Relaxed structures: P-31m PbSb2O6(10-11) on R-3m MgB9N(10-11)

1 cell of PbSb2O6(10-11) on 1 of MgB9N(10-11), with [1-210] along [1-210]; the film is strained by +3.1% and −3.1% in the plane and −0.2% along its normal. The learned potential PET-MAD placed the film on the substrate, for up to three pairs of terminations. DFT then relaxed up to 6 Å on each side of the interface, with the rest of the substrate held and the rest of the film rigid, and the same atoms of each slab alone.

The interface (72 B, 8 Mg, 8 N, 36 O, 6 Pb and 12 Sb atoms), relaxed in r2SCAN+rVV10:
142
Lattice="5.4759 0 0 -2.7379 6.8397 0 0 0 51.2" pbc="T T F"
B 0 3.509 6.588
B -0.003 0.468 6.737
B 1.938 5.949 6.691
B -1.937 5.95 6.691
N 2.739 2.497 6.836
Mg 2.743 0.503 7.057
B 1.503 3.036 7.321
B 3.973 3.034 7.325
B -0.9 4.781 7.258
B 0.905 4.779 7.261
B 0.001 2.02 7.37
B -1.452 4.062 8.846
B 1.454 4.061 8.846
B 0.001 5.128 8.785
B -0.881 2.347 8.912
B 0.882 2.346 8.911
Mg 2.738 6.588 9.087
N 2.739 4.525 9.484
B 0 6.608 9.577
B 1.866 1.265 9.745
B 3.609 1.268 9.747
B 0.001 3.638 9.782
B 1.867 0.094 11.043
B 3.609 0.094 11.043
B 2.738 4.572 10.985
B 2.738 1.615 11.199
N 0 3.639 11.309
Mg 0 1.61 11.791
B -1.853 5.843 11.884
B 1.853 5.843 11.884
B 2.738 3.097 12.011
B -1.283 4.141 11.951
B 1.283 4.141 11.951
B -1.283 5.154 13.437
B 1.283 5.154 13.437
B 2.738 6.198 13.376
B 1.853 3.452 13.503
B 3.623 3.452 13.503
Mg 2.738 0.846 13.597
N 0 5.656 14.079
B 0 0.841 14.189
B -0.871 2.362 14.344
B 0.871 2.362 14.344
B 2.738 4.723 14.402
B 0 5.668 15.599
B 0.871 1.19 15.657
B 4.604 1.19 15.657
B 0 2.711 15.813
N 2.738 4.735 15.922
Mg 2.738 2.706 16.404
B 1.853 0.1 16.498
B 3.623 0.1 16.498
B 0 4.193 16.625
B -1.455 5.237 16.565
B 1.455 5.237 16.565
B 2.738 0.454 17.99
B -0.885 4.548 18.117
B 0.885 4.548 18.117
B -1.455 6.25 18.05
B 1.455 6.25 18.05
Mg 0 1.942 18.211
N 2.738 6.752 18.693
B 2.738 1.937 18.802
B 1.867 3.458 18.958
B 3.609 3.458 18.958
B 0 5.819 19.016
B 2.741 6.761 20.214
B 1.879 2.28 20.278
B 3.613 2.292 20.267
B 2.733 3.803 20.431
N -0.004 5.847 20.531
Mg -0.016 3.807 20.947
B 0.899 1.198 21.13
B 4.6 1.206 21.101
B 2.727 5.278 21.241
B -1.285 6.32 21.195
B 1.288 6.334 21.155
B 4.012 0.487 22.613
B 0.004 1.551 22.602
B 1.488 0.475 22.705
B 1.843 5.657 22.716
B -1.86 5.594 22.762
Mg 2.905 2.864 22.996
N 2.779 0.857 23.362
B -0.859 4.418 23.423
B -0.016 3.02 23.478
B -0.019 0.109 23.601
B 0.821 4.63 23.57
O 1.295 3.38 24.134
O 5.121 0.36 24.975
Sb 0.303 6.454 25.347
O 2.085 1.193 26.142
Pb 3.224 3.402 26.32
O -1.284 5.598 26.517
Sb 0.413 0.382 26.833
O -0.3 2.252 27.212
O 1.431 6.357 27.172
O 2.037 3.388 28.502
O 0.95 0.588 28.737
Sb 0.345 2.436 29.103
O -0.722 4.106 29.315
Pb 0.401 6.337 29.546
O 4.134 1.743 29.945
Sb 3.088 3.414 30.206
O 2.449 5.243 30.669
O 1.401 2.468 30.78
O -0.702 6.319 31.987
O 3.729 3.542 32.096
Sb 3.089 5.375 32.556
O 4.76 0.197 32.829
Pb 0.35 2.427 33.124
O 1.42 4.661 33.422
Sb 0.35 6.322 33.686
O 2.449 1.311 34.149
O -1.337 5.376 34.26
O -0.702 2.387 35.467
O 0.991 6.45 35.576
Sb 3.089 1.443 36.036
O 2.022 3.105 36.309
Pb 3.088 5.335 36.604
O 1.42 0.729 36.902
Sb 0.35 2.391 37.166
O -0.289 4.219 37.629
O 4.139 1.444 37.74
O 2.036 5.295 38.947
O 0.991 2.519 39.056
Sb 0.351 4.351 39.516
O -0.716 6.013 39.789
Pb 3.122 1.387 40.019
O -1.335 3.642 40.362
Sb 3.091 5.31 40.664
O 5.156 0.281 41.134
O 1.385 4.373 41.253
O 2.039 1.415 42.244
O -1.745 5.44 42.544
Sb 0.409 0.449 43.006
O -0.592 2.185 43.186
Pb 0.665 4.282 43.606
Sb 3.089 1.561 43.895
O 1.452 6.735 43.949
O 1.541 0.52 44.61
O 2.593 3.24 44.554

The strained slab of P-31m PbSb2O6(10-11) alone (36 O, 6 Pb and 12 Sb atoms), relaxed in r2SCAN+rVV10:
54
Lattice="5.4759 0 0 -2.7379 6.8397 0 0 0 33.6" pbc="T T F"
O 4.673 0.325 7.082
O 0.895 4.46 7.165
O 2.026 0.962 7.739
Sb 0.389 6.139 7.799
Pb 2.813 3.415 8.071
O -1.408 5.512 8.501
Sb 0.332 0.406 8.679
O -0.247 2.254 9.129
O 1.431 6.296 9.447
O 2.088 3.338 10.415
O 1.061 0.585 10.545
Sb 0.386 2.396 11.005
O -0.662 4.066 11.299
Pb 0.35 6.326 11.656
O 4.19 1.697 11.88
Sb 3.127 3.364 12.142
O 2.488 5.192 12.605
O 1.44 2.417 12.716
O -0.662 6.268 13.923
O 3.768 3.492 14.032
Sb 3.129 5.324 14.492
O 4.8 0.146 14.765
Pb 0.389 2.377 15.06
O 1.459 4.61 15.358
Sb 0.39 6.272 15.622
O 2.488 1.261 16.085
O -1.298 5.325 16.196
O -0.662 2.337 17.403
O 1.03 6.4 17.512
Sb 3.129 1.393 17.972
O 2.062 3.055 18.245
Pb 3.127 5.285 18.54
O 1.459 0.679 18.838
Sb 0.39 2.341 19.102
O -0.25 4.169 19.565
O 4.178 1.394 19.676
O 2.076 5.245 20.883
O 1.03 2.468 20.992
Sb 0.391 4.301 21.452
O -0.676 5.963 21.725
Pb 3.161 1.337 21.955
O -1.296 3.592 22.297
Sb 3.131 5.259 22.6
O 5.195 0.231 23.07
O 1.425 4.322 23.189
O 2.078 1.365 24.18
O -1.706 5.39 24.48
Sb 0.449 0.398 24.942
O -0.553 2.135 25.122
Pb 0.705 4.231 25.542
Sb 3.128 1.511 25.831
O 1.492 6.685 25.885
O 1.581 0.47 26.546
O 2.632 3.189 26.49

The interface (72 B, 8 Mg, 8 N, 36 O, 6 Pb and 12 Sb atoms), relaxed in r2SCAN+rVV10:
142
Lattice="5.4759 0 0 -2.7379 6.8397 0 0 0 51.2" pbc="T T F"
B 1.347 2.937 6.614
B 4.13 2.938 6.614
B 2.741 3.965 6.559
B 1.91 1.236 6.661
B 3.565 1.236 6.66
Mg -0.01 5.531 6.807
N 0.002 3.392 7.1
B 2.738 5.515 7.168
B 0.849 0.159 7.334
B 4.624 0.156 7.334
B 2.738 2.495 7.553
B 0.001 3.464 8.641
B -1.873 5.848 8.681
B 1.875 5.846 8.68
B 0 0.511 8.835
N 2.739 2.559 9.05
Mg 2.738 0.518 9.384
B -0.884 4.764 9.522
B 0.885 4.764 9.523
B 1.454 3.056 9.632
B 4.023 3.057 9.632
B 0.001 1.99 9.662
B 0 5.102 11.021
B -0.885 2.356 11.148
B 0.885 2.356 11.148
B -1.455 4.058 11.082
B 1.455 4.058 11.082
Mg 2.738 6.589 11.242
N 2.738 4.56 11.724
B 0 6.584 11.834
B 1.867 1.266 11.99
B 3.609 1.266 11.99
B 0 3.627 12.047
B 2.738 4.572 13.244
B 1.867 0.094 13.302
B 3.609 0.094 13.302
B 2.738 1.615 13.458
N 0 3.639 13.568
Mg 0 1.61 14.05
B -1.853 5.843 14.144
B 1.853 5.843 14.144
B -1.283 4.141 14.21
B 1.283 4.141 14.21
B 2.738 3.097 14.271
B 2.738 6.198 15.635
B -1.283 5.154 15.696
B 1.283 5.154 15.696
B 1.853 3.452 15.762
B 3.623 3.452 15.762
Mg 2.738 0.846 15.856
N 0 5.656 16.338
B 0 0.841 16.448
B -0.871 2.362 16.603
B 0.871 2.362 16.603
B 2.738 4.723 16.661
B 0.871 1.19 17.916
B 4.604 1.19 17.916
B 0 5.668 17.858
B 0 2.711 18.072
N 2.738 4.735 18.182
Mg 2.738 2.706 18.663
B 1.853 0.1 18.757
B 3.623 0.1 18.757
B -1.455 5.237 18.824
B 1.455 5.237 18.824
B 0 4.193 18.884
B 2.736 0.457 20.25
B -1.452 6.246 20.3
B 1.46 6.251 20.306
B -0.893 4.541 20.377
B 0.886 4.546 20.377
Mg -0.013 1.966 20.509
N 2.75 6.748 20.947
B 2.708 1.931 21.066
B 1.847 3.443 21.208
B 3.595 3.447 21.215
B 0.006 5.813 21.262
B -2.716 6.808 22.454
B 1.851 2.314 22.576
B 3.572 2.277 22.552
B 2.725 3.822 22.661
N 0.009 5.973 22.786
Mg -0.019 3.725 23.293
B 1.284 6.503 23.333
B 4.585 1.225 23.423
B 2.686 5.328 23.385
B -1.23 6.449 23.37
B 0.794 1.336 23.512
O 1.502 0.445 24.531
O -0.581 4.022 25.126
Sb 3.089 5.04 25.577
Pb 3.39 1.217 26.006
O 2.064 3.416 26.003
O 1.453 5.833 26.55
Sb 0.397 4.175 26.844
O -1.298 5.215 27.227
O -0.228 2.346 27.289
O 2.111 1.256 28.571
O 1.001 4.054 28.726
Sb 0.43 2.177 29.156
O 4.845 0.514 29.443
Pb 3.149 5.145 29.717
O 4.22 2.896 30
Sb 3.154 1.24 30.267
O -0.223 6.251 30.731
O 1.466 2.186 30.842
O 2.102 5.175 32.048
O 3.795 1.112 32.157
Sb 0.417 6.119 32.617
O -0.65 4.457 32.89
Pb 0.415 2.227 33.185
O -1.253 6.833 33.483
Sb 3.154 5.171 33.747
O 2.514 3.343 34.211
O 1.466 6.118 34.322
O -0.636 2.267 35.528
O -1.681 5.043 35.637
Sb 3.155 3.211 36.097
O 2.088 1.549 36.37
Pb 0.415 6.158 36.666
O 1.485 3.925 36.963
Sb 0.416 2.263 37.227
O 5.252 0.435 37.691
O -1.272 3.21 37.802
O -0.636 6.198 39.008
O 1.057 2.135 39.117
Sb 0.417 0.302 39.578
O 2.088 5.48 39.85
Pb 3.187 3.267 40.081
O 4.207 1.012 40.423
Sb 0.419 6.184 40.726
O -0.254 4.373 41.195
O 1.451 0.281 41.314
O 2.104 3.239 42.306
O 1.058 6.053 42.605
Sb 0.475 4.205 43.068
O -0.526 2.469 43.248
Pb 0.731 0.372 43.667
Sb 3.154 3.093 43.956
O -1.22 4.758 44.01
O 2.658 1.414 44.615
O 1.607 4.134 44.671
